Relaxed point defects in AgCu2SbTe4 (I-42m)

Each is one defect in a periodic cell, named by the atoms that it adds and removes. Nearby atoms may have rearranged, and its site needn't be the most stable one. Unless it was free, the lattice is the bulk crystal's, which may come from another functional.

One interstitial O atom (Ag8Cu16OSb8Te32), relaxed in r2SCAN+rVV10 with the lattice free:
65
Lattice="-12.3744 -0.0157 -0.0439 6.1515 6.1469 -12.1652 0.0556 -24.6402 24.3319" pbc="T T T"
Te -1.525 4.57 -10.493
Te 4.621 4.589 -10.48
Sb 0.062 0.021 -6.106
Te -1.501 -1.481 -4.353
Te 4.544 -1.511 -4.402
Te -4.63 1.572 -4.4
Te 1.553 1.653 -4.372
Cu 6.095 -3.021 -3.09
Cu -3.098 0.043 -3.057
Cu -9.278 0.093 -3.096
Cu 0.031 -3.031 -3.031
Te -4.655 -1.547 -1.805
Te 1.572 -1.473 -1.732
Ag -6.192 -0.039 -0.069
Sb -3.111 -3.099 -0.021
Sb 3.087 -3.1 -0.005
Te -1.54 -7.748 1.697
Te 4.683 -7.72 1.693
Te 1.577 -4.781 1.668
Te -4.659 -4.692 1.701
Cu -0.024 -3.236 2.885
Cu -9.238 -6.249 3.035
Cu -3.1 -6.219 3.023
Cu -6.174 -3.135 3.034
Te -4.657 -7.789 4.289
Te -1.586 -4.632 4.334
Te 1.56 -7.78 4.363
Te -7.752 -4.64 4.358
Sb -6.182 -12.338 6.033
Ag -3.093 -9.236 6.048
Sb -12.344 -6.157 6.021
Ag -9.14 -9.11 6.076
O 1.362 -11.599 6.341
Te -1.53 -13.854 7.828
Te 4.547 -13.807 7.792
Te -4.632 -10.744 7.775
Te 1.755 -10.527 7.994
Cu 0.078 -15.361 9.116
Cu 6.121 -15.352 9.078
Cu -3.087 -12.265 9.098
Cu -9.166 -12.173 9.189
Te -4.616 -13.884 10.334
Te 1.617 -13.769 10.403
Te -1.489 -10.774 10.42
Te -7.553 -10.759 10.532
Ag -6.163 -18.499 12.12
Sb -3.064 -15.409 12.134
Ag -6.102 -12.47 12.145
Ag 0.033 -12.313 12.14
Sb 3.082 -15.407 12.168
Te -4.613 -17.003 13.859
Te 1.505 -17.013 13.853
Cu -3.041 -18.548 15.147
Cu 3.095 -18.516 15.154
Cu -0.014 -15.477 15.212
Cu -6.144 -15.449 15.17
Te -4.59 -20.24 16.275
Te -7.794 -16.931 16.432
Te 1.585 -20.068 16.506
Te -1.605 -16.956 16.551
Sb -6.306 -18.774 17.888
Ag -9.167 -21.516 18.2
Ag -3.06 -21.522 18.201
Te -7.617 -23.085 22.573
Te -1.478 -23.099 22.619
